Relaxed structures: AgAlS2

Films of AgAlS2 with (010) faces were cut to different thicknesses. Each has the bulk's composition, and bare surfaces. Indices refer to the conventional cell of the ordered crystal (Pna21). On the hexagonal axes of the simpler crystal in which Al and Ag aren't told apart, (010) is of the type {11-20}. The in-plane lattice was held at the bulk's, and all atoms relaxed.

The (010) surface of AgAlS2 (Pna21), 3.9 Å film, relaxed in HSE06:
8
Lattice="6.4587 0 0 0 6.6273 0 0 0 15.2009" pbc="T T F"
S 2.156 6.173 6.02
S 5.629 3.916 6.903
Al 0.339 5.783 7.108
Ag 3.029 4.401 7.488
Ag 3.029 1.087 7.713
Al 0.339 2.469 8.093
S 5.629 0.603 8.297
S 2.156 2.859 9.181

The (010) surface of AgAlS2 (Pna21), 3.9 Å film, relaxed in PBEsol:
8
Lattice="6.4107 0 0 0 6.5769 0 0 0 15.2009" pbc="T T F"
S 2.208 6.111 6.01
S 5.55 3.896 6.936
Al 0.381 5.723 7.149
Ag 2.931 4.389 7.526
Ag 2.931 1.101 7.674
Al 0.381 2.434 8.052
S 5.55 0.608 8.265
S 2.208 2.822 9.191

The (010) surface of AgAlS2 (Pna21), 3.9 Å film, relaxed in r2SCAN:
8
Lattice="6.4558 0 0 0 6.5964 0 0 0 15.2009" pbc="T T F"
S 2.174 6.146 5.997
S 5.626 3.882 6.912
Al 0.361 5.736 7.113
Ag 2.986 4.413 7.52
Ag 2.986 1.115 7.681
Al 0.361 2.438 8.088
S 5.626 0.584 8.289
S 2.174 2.848 9.204

The (010) surface of AgAlS2 (Pna21), 7.9 Å film, relaxed in HSE06:
16
Lattice="6.4587 0 0 0 6.6273 0 0 0 19.1344" pbc="T T F"
S 2.115 6.499 6.08
S 5.754 3.999 6.729
Ag 3.302 4.522 6.968
Al 0.318 5.938 7.076
Ag 3.053 0.555 8.342
S 5.678 0.666 8.471
Al 6.364 2.841 8.558
S 2.179 2.977 8.696
S 5.409 3.65 10.439
Al 3.135 3.786 10.576
S 2.449 5.961 10.663
Ag 6.283 6.073 10.792
Al 3.547 0.689 12.058
Ag 0.073 2.105 12.166
S 2.525 2.628 12.406
S 5.344 0.128 13.055

The (010) surface of AgAlS2 (Pna21), 7.9 Å film, relaxed in PBEsol:
16
Lattice="6.4107 0 0 0 6.5769 0 0 0 19.1344" pbc="T T F"
S 2.176 6.476 6.156
S 5.677 3.997 6.761
Ag 3.278 4.538 7.14
Al 0.376 5.887 7.165
Ag 2.967 0.489 8.471
S 5.573 0.676 8.478
Al 6.313 2.833 8.577
S 2.192 2.9 8.666
S 5.397 3.677 10.469
Al 3.107 3.744 10.557
S 2.367 5.901 10.657
Ag 6.173 6.088 10.663
Al 3.581 0.69 11.97
Ag 0.072 2.039 11.995
S 2.472 2.58 12.374
S 5.381 0.101 12.979

The (010) surface of AgAlS2 (Pna21), 7.9 Å film, relaxed in r2SCAN:
16
Lattice="6.4558 0 0 0 6.5964 0 0 0 19.1344" pbc="T T F"
S 2.136 6.489 6.084
S 5.748 3.986 6.722
Ag 3.305 4.532 7.043
Al 0.33 5.917 7.065
Ag 3.026 0.501 8.393
S 5.66 0.667 8.45
Al 6.363 2.835 8.554
S 2.184 2.942 8.701
S 5.412 3.655 10.434
Al 3.135 3.761 10.581
S 2.432 5.929 10.684
Ag 6.254 6.095 10.742
Al 3.558 0.68 12.069
Ag 0.077 2.064 12.092
S 2.52 2.611 12.412
S 5.364 0.107 13.05

The (010) surface of AgAlS2 (Pna21), 11.8 Å film, relaxed in HSE06:
24
Lattice="6.4587 0 0 0 6.6273 0 0 0 23.0679" pbc="T T F"
S 2.16 6.424 6.042
S 5.772 3.956 6.699
Ag 3.307 4.442 6.975
Al 0.344 5.893 7.018
Ag 3.053 0.477 8.318
S 5.673 0.644 8.361
Al 6.38 2.8 8.529
S 2.191 2.9 8.703
S 5.411 3.611 10.4
Ag 6.418 5.988 10.501
Al 3.146 3.732 10.566
S 2.522 5.915 10.645
S 2.522 2.602 12.423
Al 3.146 0.418 12.502
Ag 6.418 2.674 12.567
S 5.411 0.297 12.668
S 2.191 6.214 14.365
Al 6.38 6.114 14.539
Ag 3.053 3.791 14.75
S 5.673 3.957 14.707
Ag 3.307 1.128 16.093
Al 0.344 2.58 16.05
S 5.772 0.642 16.369
S 2.16 3.11 17.026

The (010) surface of AgAlS2 (Pna21), 11.8 Å film, relaxed in PBEsol:
24
Lattice="6.4107 0 0 0 6.5769 0 0 0 23.0679" pbc="T T F"
S 2.187 6.369 6.132
S 5.682 3.942 6.796
Ag 3.274 4.454 7.182
Al 0.391 5.83 7.179
Ag 2.996 0.448 8.404
S 5.568 0.65 8.431
Al 6.326 2.787 8.61
S 2.202 2.828 8.73
Ag 6.381 5.923 10.42
S 5.413 3.601 10.513
Al 3.14 3.712 10.582
S 2.472 5.884 10.63
S 2.472 2.596 12.438
Al 3.14 0.423 12.486
S 5.413 0.312 12.554
Ag 6.381 2.635 12.648
S 2.202 6.116 14.338
Al 6.326 6.075 14.458
S 5.568 3.938 14.637
Ag 2.996 3.736 14.664
Ag 3.274 1.165 15.886
Al 0.391 2.542 15.889
S 5.682 0.653 16.272
S 2.187 3.08 16.935

The (010) surface of AgAlS2 (Pna21), 11.8 Å film, relaxed in r2SCAN:
24
Lattice="6.4558 0 0 0 6.5964 0 0 0 23.0679" pbc="T T F"
S 2.165 6.407 6.042
S 5.762 3.935 6.706
Ag 3.309 4.451 7.042
Al 0.349 5.867 7.022
Ag 3.038 0.437 8.343
S 5.656 0.636 8.365
Al 6.377 2.785 8.536
S 2.194 2.866 8.708
S 5.415 3.599 10.411
Ag 6.422 5.975 10.492
Al 3.152 3.713 10.562
S 2.516 5.892 10.647
S 2.516 2.594 12.421
Al 3.152 0.415 12.506
Ag 6.422 2.677 12.576
S 5.415 0.3 12.657
S 2.194 6.164 14.36
Al 6.377 6.084 14.532
Ag 3.038 3.735 14.725
S 5.656 3.934 14.703
Ag 3.309 1.153 16.026
Al 0.349 2.569 16.046
S 5.762 0.637 16.362
S 2.165 3.109 17.026

The (010) surface of AgAlS2 (Pna21), 15.7 Å film, relaxed in HSE06:
32
Lattice="6.4587 0 0 0 6.6273 0 0 0 27.0015" pbc="T T F"
S 2.165 6.511 6.01
S 5.783 4.03 6.653
Ag 3.322 4.524 6.917
Al 0.35 5.969 6.982
Ag 3.056 0.539 8.3
S 5.681 0.714 8.335
Al 6.39 2.872 8.482
S 2.202 2.973 8.636
S 5.422 3.689 10.351
Al 3.158 3.79 10.502
Ag 6.424 6.07 10.489
S 2.529 5.972 10.615
S 2.518 2.642 12.339
Al 3.151 0.471 12.477
Ag 6.429 2.724 12.5
S 5.409 0.359 12.67
S 2.18 6.268 14.331
Ag 3.2 3.903 14.501
Al 6.38 6.157 14.525
S 5.747 3.985 14.662
S 5.758 0.656 16.386
Ag 3.194 0.557 16.512
Al 6.387 2.837 16.499
S 2.193 2.939 16.651
S 5.431 3.654 18.365
Al 3.16 3.756 18.52
S 2.452 5.914 18.666
Ag 6.286 6.089 18.701
Al 3.579 0.658 20.019
Ag 0.093 2.103 20.085
S 2.554 2.597 20.349
S 5.394 0.116 20.992

The (010) surface of AgAlS2 (Pna21), 15.7 Å film, relaxed in PBEsol:
32
Lattice="6.4107 0 0 0 6.5769 0 0 0 27.0015" pbc="T T F"
S 2.189 6.453 6.151
S 5.688 4.014 6.774
Ag 3.285 4.529 7.172
Al 0.386 5.904 7.18
Ag 2.982 0.501 8.439
S 5.563 0.718 8.441
Al 6.326 2.855 8.589
S 2.201 2.899 8.712
Ag 6.386 6.02 10.447
S 5.411 3.695 10.477
Al 3.14 3.767 10.57
S 2.474 5.942 10.663
S 2.492 2.646 12.422
Al 3.151 0.48 12.519
Ag 0.01 2.656 12.515
S 5.418 0.36 12.613
S 2.212 6.217 14.388
Ag 3.215 3.921 14.486
Al 6.356 6.097 14.483
S 5.697 3.931 14.58
S 5.679 0.635 16.338
Al 6.345 2.81 16.432
S 2.206 2.882 16.525
Ag 3.18 0.557 16.554
S 5.406 3.678 18.29
Al 3.121 3.722 18.413
S 2.358 5.859 18.561
Ag 6.187 6.076 18.562
Al 3.591 0.673 19.822
Ag 0.08 2.048 19.829
S 2.483 2.563 20.228
S 5.394 0.124 20.851

The (010) surface of AgAlS2 (Pna21), 15.7 Å film, relaxed in r2SCAN:
32
Lattice="6.4558 0 0 0 6.5964 0 0 0 27.0015" pbc="T T F"
S 2.17 6.501 6.02
S 5.771 4.018 6.663
Ag 3.322 4.539 6.996
Al 0.353 5.951 6.992
Ag 3.033 0.503 8.335
S 5.658 0.716 8.339
Al 6.383 2.865 8.493
S 2.201 2.946 8.654
S 5.423 3.688 10.363
Al 3.16 3.777 10.513
Ag 6.425 6.07 10.476
S 2.519 5.955 10.631
S 2.522 2.646 12.359
Al 3.158 0.477 12.49
Ag 6.446 2.715 12.483
S 5.415 0.362 12.662
S 2.187 6.234 14.339
Ag 3.218 3.881 14.519
Al 6.386 6.119 14.511
S 5.75 3.951 14.643
S 5.747 0.642 16.371
Ag 3.197 0.526 16.525
Al 6.388 2.82 16.489
S 2.195 2.908 16.638
S 5.429 3.651 18.348
Al 3.156 3.731 18.509
S 2.43 5.881 18.662
Ag 6.261 6.093 18.666
Al 3.581 0.645 20.01
Ag 0.094 2.057 20.006
S 2.543 2.578 20.339
S 5.398 0.095 20.982
